Relaxed point defects in CuLiP2N4 (C2221)

Each is one defect in a periodic cell, named by the atoms that it adds and removes. Nearby atoms may have rearranged, and its site needn't be the most stable one. Unless it was free, the lattice is the bulk crystal's, which may come from another functional.

N in place of one Li atom (Cu16Li15N65P32, charge -5, atomic moments summing to 0.7 μB), loosely relaxed in r2SCAN:
128
Lattice="6.9865 -6.9604 -6.3573 6.9865 6.9604 -6.3573 6.9865 -6.9604 6.3573" pbc="T T T"
P 14.006 -1.35 -11.086
N 12.611 -0.54 -10.838
N 14.286 -2.292 -9.776
Cu 12.493 -3.514 -9.485
P 11.801 -0.035 -9.549
N 10.753 -1.263 -9.193
N 12.752 0.305 -8.264
N 9.303 3.655 -8.289
N 9.178 -3.211 -8.233
N 16.25 -3.189 -8.21
Li 17.75 -4.833 -7.979
Li 14.029 -1.36 -7.971
Li 10.519 2.052 -7.999
P 10.445 -2.203 -7.916
Li 10.296 -4.96 -7.84
N 11.714 -3.239 -7.642
N 13.677 -4.803 -6.601
Cu 8.053 -3.447 -6.609
N 10.114 -1.323 -6.597
Cu 11.933 -0.044 -6.506
P 12.699 -3.516 -6.361
Cu 15.535 -3.528 -6.372
P 9.158 -0.011 -6.336
Cu 8.677 3.848 -6.313
Cu 19.108 -6.692 -6.16
N 13.783 -2.291 -6.172
N 17.035 -5.659 -6.117
N 10.196 1.241 -6.115
N 6.765 4.684 -6.062
P 8.425 -6.012 -5.924
N 10.074 -5.571 -5.921
N 7.49 -4.901 -5.429
N 15.209 -7.279 -5.048
N 11.847 -3.729 -5.007
N 8.288 -0.202 -4.982
N 8.316 -7.38 -4.939
P 13.92 -8.285 -4.785
Li 13.941 -5.629 -4.767
P 17.531 -4.81 -4.837
Li 10.593 -2.07 -4.764
P 13.998 -1.401 -4.828
Li 7.042 1.418 -4.751
P 10.512 2.135 -4.785
P 10.515 -4.658 -4.663
P 7.009 -1.249 -4.726
N 12.577 -0.539 -4.728
N 12.678 -7.236 -4.505
N 16.271 -3.782 -4.524
N 9.217 3.103 -4.461
N 5.781 -0.161 -4.403
N 9.455 -3.539 -4.242
N 14.252 -9.18 -3.471
N 17.778 -5.751 -3.519
N 14.34 -2.289 -3.514
N 10.879 1.185 -3.504
N 10.86 -5.585 -3.369
Cu 5.586 -3.597 -3.375
N 7.314 -2.159 -3.408
N 3.764 1.267 -3.406
Cu 12.365 -10.278 -3.281
P 11.815 -0.159 -3.326
Cu 15.966 -7.013 -3.185
P 11.773 -6.915 -3.183
P 15.354 -3.54 -3.214
Cu 8.909 -6.874 -3.125
Cu 12.573 -3.458 -3.101
P 8.343 -3.41 -3.11
P 4.793 -0.003 -3.134
Cu 9.033 -0.013 -3.115
P 8.329 3.428 -3.137
N 10.678 -8.1 -2.912
N 14.309 -4.794 -2.929
N 3.847 -1.319 -2.946
N 10.74 -1.305 -2.903
N 7.398 -4.664 -2.763
N 7.304 2.174 -2.848
N 13.018 -0.122 -2.318
N 12.719 -6.696 -1.873
N 5.659 0.29 -1.785
N 9.188 -3.104 -1.72
P 10.495 -9.049 -1.604
Li 13.78 -8.416 -1.577
P 13.983 -5.675 -1.596
P 7.032 -5.615 -1.566
P 3.6 -2.26 -1.589
Li 6.896 -1.399 -1.571
P 6.962 1.258 -1.554
Li 10.46 -4.8 -1.531
N 4.885 -3.357 -1.468
P 10.497 -2.138 -1.535
Li 14.297 -1.401 -1.537
N 11.852 -9.852 -1.417
N 8.248 -6.68 -1.255
N 15.242 -6.696 -1.309
N 11.759 -3.178 -1.279
N 8.204 0.2 -1.301
N 12.586 -12.142 -0.915
N 13.646 -4.794 -0.288
N 3.304 -1.557 -0.267
P 12.791 -10.604 -0.194
N 10.152 -8.204 -0.245
N 6.701 -4.8 -0.2
N 10.255 -1.206 -0.238
Cu 12.018 -7.047 0.035
P 5.671 -3.526 -0.049
P 12.712 -3.504 0.009
Cu 4.525 -0.032 0.023
P 9.163 -0.013 0.004
P 9.163 -6.953 0.061
Cu 8.46 -3.444 0.079
N 13.598 -8.954 0.308
N 10.167 -5.685 0.32
N 6.64 -2.228 0.257
N 11.777 -10.762 1.169
N 4.775 -3.826 1.274
N 11.788 -3.793 1.342
N 8.226 -7.25 1.367
Li 10.618 -9.127 1.546
Li 6.872 -5.678 1.575
P 10.491 -4.786 1.629
Li 10.618 -2.071 1.615
Li 3.059 -1.723 1.572
N 9.259 -3.716 1.882
P 8.254 -3.505 3.159
N 7.274 -4.78 3.335
Cu 9.03 -6.965 3.401
P 6.795 -5.774 4.566
N 8.158 -6.453 5.189

N in place of one Cu atom (Cu15Li16N65P32, charge -2), loosely relaxed in r2SCAN:
128
Lattice="6.9865 -6.9604 -6.3573 6.9865 6.9604 -6.3573 6.9865 -6.9604 6.3573" pbc="T T T"
P 13.983 -1.32 -11.109
N 12.714 -0.294 -10.834
N 14.279 -2.213 -9.787
N 10.79 1.253 -9.789
P 15.293 -3.476 -9.521
P 11.793 -0.01 -9.518
N 10.787 -1.272 -9.243
N 9.216 -3.179 -8.202
N 16.241 -3.176 -8.228
N 12.712 0.296 -8.209
N 9.178 3.685 -8.202
Li 17.471 -4.843 -7.929
P 10.487 -2.183 -7.924
Li 13.973 -1.346 -7.943
Li 10.458 2.102 -7.929
Li 10.946 -5.097 -7.829
N 11.781 -3.167 -7.65
N 10.174 -1.262 -6.611
N 13.929 -4.445 -6.513
Cu 8.521 -3.538 -6.356
Cu 15.652 -3.478 -6.363
P 16.155 -6.964 -6.338
Cu 18.952 -6.961 -6.321
P 12.713 -3.385 -6.317
P 9.157 0.001 -6.343
Cu 11.962 -0.013 -6.338
Cu 8.473 3.498 -6.338
N 10.084 -5.674 -6.07
N 17.187 -5.711 -6.064
N 6.723 -2.249 -6.098
N 13.553 -2.018 -6.07
N 10.163 1.261 -6.061
N 6.665 4.739 -6.062
N 8.253 -7.263 -5.033
N 15.23 -7.239 -5.029
N 11.768 -3.781 -5.04
N 8.216 -0.277 -5.034
P 13.941 -8.257 -4.77
Li 7.013 -5.611 -4.765
Li 13.861 -5.591 -4.808
P 10.492 -4.813 -4.789
P 6.971 -1.341 -4.781
P 10.469 2.182 -4.759
P 17.476 -4.811 -4.746
Li 10.494 -2.117 -4.747
P 13.966 -1.242 -4.735
Li 6.881 1.344 -4.684
N 5.652 -0.381 -4.561
N 16.199 -3.813 -4.481
N 9.253 -3.746 -4.477
N 9.216 3.218 -4.49
N 12.724 -7.254 -4.449
N 12.718 -0.202 -4.428
N 14.288 -9.181 -3.462
N 10.794 -5.691 -3.451
N 7.302 -2.224 -3.461
N 14.277 -2.216 -3.469
N 10.757 1.288 -3.428
P 4.636 -0.241 -3.269
Cu 12.493 -10.423 -3.187
P 15.293 -10.442 -3.156
P 11.808 -6.959 -3.189
Cu 15.969 -6.969 -3.173
Cu 9.004 -6.944 -3.187
Cu 5.518 -3.471 -3.173
P 8.313 -3.476 -3.184
Cu 12.475 -3.493 -3.161
P 15.271 -3.501 -3.172
Cu 8.943 0.068 -3.183
N 3.537 -1.47 -3.138
P 11.771 0.031 -3.139
Cu 5.513 3.435 -3.147
N 10.788 -8.214 -2.904
N 14.233 -4.752 -2.906
N 7.305 -4.749 -2.917
N 10.783 -1.254 -2.882
N 7.33 2.226 -2.83
N 5.334 -0.403 -1.871
N 12.689 -6.662 -1.837
N 9.211 -3.191 -1.848
N 12.676 0.311 -1.817
P 10.495 -9.108 -1.593
Li 13.981 -8.338 -1.599
P 6.984 -5.63 -1.592
P 13.958 -5.646 -1.578
Li 10.483 -4.85 -1.596
P 3.453 -2.174 -1.648
P 10.476 -2.166 -1.572
Li 6.961 -1.371 -1.589
Li 13.975 -1.378 -1.572
P 7.038 1.458 -1.383
N 11.762 -10.136 -1.309
N 8.253 -6.654 -1.322
N 15.235 -6.669 -1.313
N 4.718 -3.222 -1.339
N 11.737 -3.2 -1.292
N 8.286 0.339 -1.297
N 5.627 0.803 -1.188
N 13.672 -11.72 -0.25
N 10.153 -8.214 -0.275
N 6.676 -4.722 -0.287
N 3.077 -1.321 -0.327
N 13.659 -4.759 -0.25
N 10.169 -1.283 -0.245
P 12.678 -10.45 0.007
Cu 11.957 -6.978 -0.025
P 9.159 -6.938 0.002
P 5.655 -3.452 -0.024
Cu 8.464 -3.477 0.029
P 12.66 -3.495 0.027
P 2.197 -0.013 -0.01
N 10.173 -5.68 0.263
N 6.669 -2.206 0.273
N 11.754 -10.742 1.321
N 8.233 -7.179 1.319
N 4.756 -3.766 1.313
N 11.753 -3.8 1.355
Li 10.406 -9.191 1.47
Li 3.537 -2.055 1.538
Li 6.966 -5.53 1.597
P 10.484 -4.837 1.618
Li 10.483 -2.137 1.617
N 9.226 -3.795 1.888
N 10.781 -5.792 2.892
Cu 8.929 -6.956 3.21
N 7.275 -4.731 3.478
P 6.985 -5.648 4.787
N 8.215 -6.689 5.05

N in place of one Cu atom (Cu15Li16N65P32, charge -4), loosely relaxed in r2SCAN:
128
Lattice="6.9865 -6.9604 -6.3573 6.9865 6.9604 -6.3573 6.9865 -6.9604 6.3573" pbc="T T T"
P 13.972 -1.253 -11.118
N 12.665 -0.265 -10.863
N 14.409 -2.038 -9.805
P 11.724 -0.006 -9.551
N 10.727 -1.281 -9.271
N 16.209 -3.134 -8.255
N 9.419 -3.417 -8.183
N 12.67 0.247 -8.242
N 9.271 3.779 -8.23
Li 10.726 -4.972 -7.984
Li 17.393 -4.802 -7.979
Li 13.908 -1.466 -7.953
P 10.516 -2.227 -7.948
Li 10.447 2.101 -7.935
N 11.874 -3.119 -7.677
N 10.169 -1.279 -6.651
N 13.663 -4.756 -6.542
Cu 15.452 -3.553 -6.464
Cu 18.919 -6.954 -6.361
Cu 8.501 -3.54 -6.398
P 9.157 -0.012 -6.357
Cu 11.946 -0.021 -6.359
P 9.203 -6.95 -6.348
P 12.679 -3.487 -6.318
Cu 8.518 3.551 -6.333
N 10.175 -5.681 -6.075
N 17.142 -5.677 -6.104
N 6.706 -2.258 -6.067
N 10.154 1.265 -6.063
N 6.661 4.769 -6.052
N 13.692 -2.238 -6.028
P 13.617 -7.885 -5.415
N 15.123 -7.202 -5.151
N 8.205 -7.144 -5.074
N 11.698 -3.721 -5.026
N 8.26 -0.336 -5.036
Li 6.953 -5.569 -4.782
P 10.466 -4.801 -4.77
P 17.442 -4.801 -4.768
Li 10.403 -2.094 -4.77
P 6.988 -1.331 -4.765
Li 6.894 1.367 -4.813
P 13.971 -1.305 -4.747
P 10.495 2.189 -4.749
Li 14.02 -5.533 -4.644
N 9.19 -3.77 -4.491
N 16.184 -3.759 -4.509
N 5.687 -0.349 -4.544
N 12.692 -0.283 -4.489
N 9.461 3.442 -4.543
N 12.717 -7.187 -4.319
N 17.752 -5.681 -3.453
N 10.755 -5.642 -3.407
N 7.265 -2.233 -3.441
N 14.292 -2.192 -3.42
N 10.728 1.238 -3.437
P 4.749 0.066 -3.257
N 7.474 2.309 -3.287
P 8.356 3.565 -3.314
Cu 12.612 -10.292 -3.179
Cu 15.691 -7.616 -3.217
Cu 8.997 -7.022 -3.207
P 8.276 -3.497 -3.183
Cu 12.487 -3.458 -3.171
P 15.312 -3.456 -3.161
P 11.751 -0.02 -3.171
Cu 8.731 0.703 -3.232
P 15.289 -10.442 -3.057
N 14.37 -9.199 -3.067
P 11.784 -6.901 -3.113
Cu 5.459 -3.48 -3.137
Cu 5.62 3.147 -3.109
N 7.279 -4.77 -2.908
N 14.299 -4.711 -2.869
N 10.819 -1.319 -2.921
N 10.794 -8.167 -2.846
N 3.938 -1.296 -2.841
N 5.533 1.02 -2.272
N 9.189 -3.175 -1.859
N 12.689 0.261 -1.857
N 12.655 -6.544 -1.775
P 10.471 -9.11 -1.569
P 6.972 -5.712 -1.618
P 13.994 -5.608 -1.552
Li 10.487 -4.81 -1.601
P 10.474 -2.156 -1.596
Li 13.973 -1.373 -1.556
Li 13.871 -8.296 -1.506
P 3.552 -2.143 -1.523
Li 7.162 -1.62 -1.526
N 8.193 0.315 -1.364
N 11.733 -10.144 -1.299
N 8.206 -6.759 -1.348
N 15.23 -6.654 -1.309
N 11.734 -3.191 -1.285
N 4.771 -3.233 -1.224
P 6.596 0.858 -1.104
N 5.987 -0.424 -0.414
N 13.651 -11.725 -0.281
N 6.699 -4.846 -0.299
N 10.161 -1.236 -0.296
N 10.176 -8.212 -0.236
N 13.726 -4.683 -0.249
N 3.129 -1.295 -0.233
P 9.122 0.033 -0.062
P 12.66 -10.452 -0.003
P 9.133 -6.96 -0.029
Cu 11.937 -6.952 0.011
P 12.659 -3.471 0.042
P 5.737 -3.584 0.058
Cu 8.558 -3.383 0.05
N 10.074 -5.636 0.166
N 6.801 -2.487 0.537
N 11.739 -10.738 1.324
N 8.221 -7.24 1.293
N 11.718 -3.812 1.331
N 4.892 -3.928 1.386
P 10.386 -4.786 1.531
Li 10.508 -9.059 1.622
Li 6.938 -5.559 1.603
Li 10.438 -2.135 1.606
Li 3.744 -2.022 1.598
N 9.195 -3.753 1.9
N 10.556 -5.857 2.704
Cu 8.864 -6.86 3.172
N 7.355 -4.852 3.448
P 6.984 -5.68 4.765
N 8.237 -6.716 5.064

N in place of one Cu atom (Cu15Li16N65P32, charge -1, atomic moments summing to 0.7 μB), loosely relaxed in r2SCAN:
128
Lattice="6.9865 -6.9604 -6.3573 6.9865 6.9604 -6.3573 6.9865 -6.9604 6.3573" pbc="T T T"
P 13.992 -1.316 -11.113
N 12.724 -0.289 -10.835
N 14.28 -2.208 -9.786
N 10.79 1.251 -9.792
Cu 12.51 -3.508 -9.505
P 15.312 -3.451 -9.515
P 11.797 -0.009 -9.521
N 10.792 -1.275 -9.246
N 9.246 -3.212 -8.209
N 16.239 -3.162 -8.211
N 12.703 0.294 -8.203
N 9.158 3.67 -8.178
Li 10.833 -4.991 -7.9
Li 17.483 -4.834 -7.922
P 10.493 -2.178 -7.922
Li 13.962 -1.345 -7.94
Li 10.467 2.077 -7.926
P 14.091 -5.455 -7.73
N 11.798 -3.153 -7.639
N 10.163 -1.264 -6.609
N 13.891 -4.503 -6.452
Cu 8.518 -3.553 -6.368
P 16.155 -6.969 -6.311
Cu 18.951 -6.959 -6.317
P 12.702 -3.383 -6.292
Cu 15.6 -3.427 -6.342
P 9.149 0 -6.336
Cu 11.954 -0.012 -6.334
Cu 8.455 3.479 -6.314
N 10.127 -5.677 -6.081
N 17.174 -5.707 -6.064
N 6.729 -2.258 -6.109
N 13.596 -2.047 -6.063
N 10.154 1.262 -6.05
N 6.668 4.732 -6.058
N 8.278 -7.277 -5.04
N 15.24 -7.253 -5.003
N 11.753 -3.756 -5.024
N 8.204 -0.276 -5.026
P 13.945 -8.266 -4.758
Li 7.027 -5.613 -4.765
P 10.491 -4.811 -4.786
P 6.975 -1.359 -4.791
P 10.471 2.182 -4.752
Li 13.918 -5.608 -4.736
P 17.471 -4.809 -4.744
Li 10.472 -2.113 -4.741
P 13.969 -1.245 -4.727
Li 6.882 1.344 -4.679
N 5.627 -0.421 -4.584
N 12.729 -7.248 -4.46
N 9.24 -3.762 -4.483
N 16.196 -3.807 -4.466
N 9.226 3.232 -4.482
N 12.707 -0.22 -4.433
N 10.798 -5.691 -3.453
N 7.296 -2.237 -3.471
N 14.28 -2.211 -3.453
N 14.288 -9.189 -3.45
N 10.752 1.288 -3.421
P 4.59 -0.252 -3.337
P 15.293 -10.452 -3.154
Cu 12.495 -10.423 -3.185
P 11.812 -6.958 -3.192
Cu 9.009 -6.946 -3.185
Cu 5.514 -3.493 -3.173
P 8.308 -3.488 -3.187
P 15.257 -3.505 -3.164
Cu 8.942 0.053 -3.16
Cu 15.979 -6.981 -3.149
Cu 12.466 -3.487 -3.146
N 3.547 -1.471 -3.083
P 11.766 0.027 -3.137
N 10.795 -8.214 -2.902
N 7.299 -4.756 -2.917
N 14.223 -4.749 -2.895
N 10.766 -1.249 -2.876
N 7.365 2.242 -2.809
N 5.542 -0.284 -2.035
N 9.202 -3.19 -1.851
N 12.691 -6.67 -1.839
N 12.676 0.303 -1.817
P 10.504 -9.101 -1.587
Li 13.974 -8.337 -1.598
P 6.98 -5.636 -1.592
P 13.953 -5.65 -1.571
Li 10.479 -4.848 -1.604
P 3.418 -2.219 -1.624
P 10.467 -2.167 -1.568
Li 7.039 -1.42 -1.604
Li 13.955 -1.378 -1.563
N 5.6 0.938 -1.468
N 11.763 -10.138 -1.309
N 8.246 -6.663 -1.324
N 15.231 -6.667 -1.306
N 4.724 -3.207 -1.339
N 11.729 -3.197 -1.284
N 8.243 0.316 -1.257
N 3.156 -1.279 -0.35
N 10.153 -8.217 -0.263
N 6.675 -4.723 -0.287
N 13.671 -11.727 -0.246
N 13.648 -4.766 -0.241
N 10.158 -1.283 -0.242
P 12.677 -10.457 0.006
Cu 11.941 -6.985 -0.041
P 9.153 -6.94 -0.002
P 5.659 -3.455 -0.018
Cu 8.461 -3.484 0.024
P 12.654 -3.496 0.032
P 2.218 -0.006 -0.016
N 10.167 -5.677 0.244
N 6.667 -2.201 0.274
N 11.745 -10.736 1.319
N 8.231 -7.179 1.321
N 4.76 -3.77 1.315
N 11.752 -3.809 1.366
Li 10.406 -9.187 1.489
Li 3.553 -2.046 1.538
Li 6.953 -5.533 1.597
P 10.471 -4.836 1.597
Li 10.472 -2.14 1.62
N 9.217 -3.8 1.881
N 10.738 -5.821 2.861
Cu 8.896 -6.946 3.208
N 7.278 -4.741 3.482
P 6.984 -5.656 4.791
N 8.22 -6.696 5.056

N in place of one Cu atom (Cu15Li16N65P32, charge -3, atomic moments summing to 0.9 μB), loosely relaxed in r2SCAN:
128
Lattice="6.9865 -6.9604 -6.3573 6.9865 6.9604 -6.3573 6.9865 -6.9604 6.3573" pbc="T T T"
P 13.942 -1.305 -11.106
N 12.659 -0.296 -10.849
N 14.262 -2.205 -9.804
P 11.715 -0.005 -9.542
N 10.716 -1.28 -9.263
N 16.222 -3.126 -8.258
N 9.43 -3.42 -8.179
N 12.661 0.255 -8.233
N 9.274 3.793 -8.23
Li 10.694 -4.987 -7.954
Li 17.418 -4.803 -7.961
P 10.517 -2.224 -7.937
Li 13.876 -1.46 -7.94
Li 10.448 2.107 -7.942
N 11.882 -3.099 -7.673
N 13.684 -4.728 -6.561
N 10.161 -1.282 -6.64
Cu 8.509 -3.545 -6.391
Cu 15.469 -3.511 -6.434
P 9.16 -0.006 -6.366
Cu 8.504 3.554 -6.351
P 9.196 -6.987 -6.315
Cu 18.927 -6.955 -6.347
P 12.68 -3.476 -6.316
Cu 11.946 -0.014 -6.348
N 10.137 -5.696 -6.051
N 17.161 -5.673 -6.092
N 6.71 -2.247 -6.068
N 10.159 1.269 -6.068
N 13.687 -2.225 -6.022
P 13.591 -7.849 -5.473
N 15.103 -7.17 -5.174
N 8.221 -7.241 -5.012
N 11.708 -3.747 -5.027
N 8.247 -0.311 -5.041
Li 6.961 -5.606 -4.768
P 10.459 -4.805 -4.762
P 17.456 -4.787 -4.762
Li 10.425 -2.102 -4.763
P 6.976 -1.326 -4.765
Li 6.903 1.355 -4.833
P 10.51 2.191 -4.763
Li 14.019 -5.502 -4.661
P 13.971 -1.295 -4.741
N 9.424 3.407 -4.552
N 9.2 -3.754 -4.479
N 16.197 -3.744 -4.509
N 5.682 -0.333 -4.539
N 12.688 -0.278 -4.478
N 12.669 -7.163 -4.391
N 17.757 -5.676 -3.452
N 10.736 -5.648 -3.4
N 7.266 -2.222 -3.442
N 14.292 -2.184 -3.417
N 10.729 1.255 -3.441
Cu 15.671 -7.668 -3.278
P 4.736 0.083 -3.254
Cu 8.748 0.558 -3.256
P 8.384 3.525 -3.289
Cu 12.617 -10.242 -3.208
Cu 8.992 -7.009 -3.19
P 8.274 -3.489 -3.18
Cu 12.49 -3.462 -3.172
P 15.319 -3.444 -3.162
P 11.75 -0.005 -3.164
N 7.561 2.203 -3.205
N 14.372 -9.216 -3.059
P 11.784 -6.902 -3.139
Cu 5.464 -3.472 -3.133
Cu 5.75 3.062 -3.11
P 15.297 -10.456 -3.047
N 10.805 -8.181 -2.864
N 7.281 -4.768 -2.91
N 14.307 -4.704 -2.879
N 10.782 -1.285 -2.909
N 3.967 -1.274 -2.811
N 5.506 1.108 -2.292
N 12.678 -6.563 -1.809
N 9.168 -3.15 -1.845
N 12.676 0.276 -1.847
P 10.493 -9.104 -1.573
P 6.965 -5.704 -1.614
P 14.003 -5.612 -1.571
Li 10.461 -4.797 -1.609
P 10.462 -2.143 -1.586
Li 13.955 -1.376 -1.557
Li 13.873 -8.287 -1.501
P 3.561 -2.139 -1.517
Li 7.209 -1.6 -1.543
N 8.2 -6.765 -1.357
N 8.237 0.352 -1.378
N 11.746 -10.142 -1.299
N 15.238 -6.654 -1.313
N 11.718 -3.188 -1.294
N 4.768 -3.239 -1.228
P 6.626 0.909 -1.152
N 6.02 -0.388 -0.496
N 13.658 -11.724 -0.266
N 6.704 -4.834 -0.293
N 13.711 -4.694 -0.265
N 10.162 -1.228 -0.277
N 10.178 -8.211 -0.243
N 3.148 -1.308 -0.214
P 9.136 0.052 -0.056
P 12.668 -10.447 0.003
P 9.132 -6.962 -0.034
Cu 11.935 -6.935 -0.009
P 5.736 -3.57 0.049
P 12.646 -3.483 0.026
Cu 8.542 -3.378 0.06
N 10.074 -5.636 0.152
N 13.631 -2.204 0.293
N 6.777 -2.455 0.519
N 11.748 -10.722 1.329
N 8.22 -7.232 1.29
N 11.728 -3.83 1.334
N 4.884 -3.904 1.381
P 10.379 -4.792 1.518
Li 10.526 -9.039 1.635
Li 6.937 -5.552 1.605
Li 10.447 -2.144 1.604
Li 3.73 -2.041 1.6
N 9.192 -3.756 1.899
N 10.53 -5.861 2.698
Cu 8.815 -6.783 3.178
N 7.392 -4.882 3.467
P 6.985 -5.691 4.791
N 8.213 -6.749 5.112

Li in place of one N atom (Cu16Li17N63P32, charge +2), loosely relaxed in r2SCAN:
128
Lattice="6.9865 -6.9604 -6.3573 6.9865 6.9604 -6.3573 6.9865 -6.9604 6.3573" pbc="T T T"
P 13.98 -1.327 -11.121
N 12.705 -0.318 -10.856
N 14.272 -2.264 -9.816
N 10.801 1.257 -9.802
Cu 12.433 -3.234 -9.563
P 11.795 -0.022 -9.535
N 10.771 -1.283 -9.263
N 9.205 -3.196 -8.182
N 16.221 -3.228 -8.242
N 12.724 0.236 -8.22
N 9.249 3.751 -8.231
Li 17.459 -4.914 -7.972
Li 10.518 2.154 -8.007
Li 10.489 -4.86 -7.941
P 10.481 -2.184 -7.941
Li 14.015 -1.41 -7.943
N 11.747 -3.206 -7.679
N 13.716 -4.741 -6.719
N 10.241 -1.263 -6.613
P 12.693 -3.509 -6.386
Cu 15.476 -3.53 -6.373
Cu 12.052 -0.036 -6.362
P 9.333 0.069 -6.356
Cu 8.534 3.769 -6.365
Cu 11.987 -6.947 -6.347
Cu 8.471 -3.426 -6.296
N 10.331 1.377 -6.207
N 10.173 -5.715 -6.088
N 17.17 -5.712 -6.093
N 13.684 -2.236 -6.085
N 6.7 4.74 -6.096
N 6.719 -2.232 -6.024
N 11.79 -3.833 -5.057
Li 7.971 1.722 -5.1
N 8.261 -7.267 -5.022
N 15.275 -7.265 -5.02
Li 6.982 -5.627 -4.782
Li 13.984 -5.585 -4.789
P 10.501 -4.831 -4.767
P 17.465 -4.819 -4.776
Li 10.604 -2.204 -4.803
P 13.975 -1.344 -4.761
P 10.552 2.201 -4.811
P 14.001 -8.279 -4.75
P 6.979 -1.408 -4.632
Li 5.929 1.657 -4.555
N 9.239 3.2 -4.561
N 12.722 -7.261 -4.494
N 9.24 -3.788 -4.47
N 16.191 -3.805 -4.497
N 5.72 -0.336 -4.477
N 12.693 -0.327 -4.49
Cu 8.955 -0.303 -4.085
N 10.649 1.163 -3.56
N 3.879 1.287 -3.461
N 14.288 -9.164 -3.417
N 10.801 -5.715 -3.439
N 14.275 -2.245 -3.442
N 7.195 -2.369 -3.336
Cu 9.009 -6.954 -3.166
P 11.813 -6.979 -3.166
Cu 12.514 -3.515 -3.198
P 15.297 -3.499 -3.17
P 11.735 -0.03 -3.203
P 8.326 3.449 -3.201
Cu 12.493 -10.442 -3.135
P 15.271 -10.445 -3.144
Cu 15.964 -6.941 -3.135
Cu 5.535 -3.605 -3.143
P 8.322 -3.572 -3.139
P 4.8 -0.032 -3.147
N 7.378 2.098 -3.028
N 10.796 -8.239 -2.892
N 7.313 -4.839 -2.91
N 14.289 -4.766 -2.859
N 3.78 -1.271 -2.902
N 10.677 -1.276 -2.95
N 5.74 0.253 -1.857
N 12.639 0.306 -1.879
N 12.728 -6.703 -1.836
N 9.227 -3.249 -1.833
P 10.49 -9.148 -1.584
P 6.994 -5.704 -1.568
Li 10.517 -4.884 -1.577
P 3.513 -2.177 -1.584
P 10.46 -2.18 -1.602
Li 13.915 -1.368 -1.609
P 7.041 1.261 -1.638
Li 14.022 -8.343 -1.529
P 13.972 -5.66 -1.545
Li 7.014 -1.386 -1.537
N 11.768 -3.174 -1.353
N 11.764 -10.161 -1.298
N 8.261 -6.719 -1.299
N 4.79 -3.184 -1.3
N 8.267 0.242 -1.329
N 15.263 -6.658 -1.24
N 13.669 -11.727 -0.259
N 10.182 -8.256 -0.259
N 6.695 -4.772 -0.273
N 3.18 -1.286 -0.268
N 10.182 -1.287 -0.283
N 13.626 -4.784 -0.199
P 12.674 -10.46 0.026
Cu 11.966 -7.083 0.008
P 9.175 -6.99 0.021
P 5.725 -3.483 0.009
Cu 8.487 -3.494 0.023
P 12.65 -3.459 -0.018
P 2.172 -0.013 0.001
P 9.167 -0.015 -0.02
Cu 11.952 -0.018 0.002
N 10.174 -5.713 0.287
N 6.734 -2.232 0.291
N 11.747 -10.741 1.338
N 8.255 -7.269 1.341
N 11.721 -3.743 1.311
N 4.831 -3.751 1.36
Li 10.468 -9.101 1.597
Li 6.997 -5.609 1.608
P 10.444 -4.795 1.591
Li 3.564 -2.074 1.6
Li 10.408 -2.091 1.581
N 9.197 -3.78 1.89
Cu 8.968 -7.018 3.211
N 7.279 -4.753 3.465
P 6.957 -5.66 4.772
N 8.218 -6.702 5.046
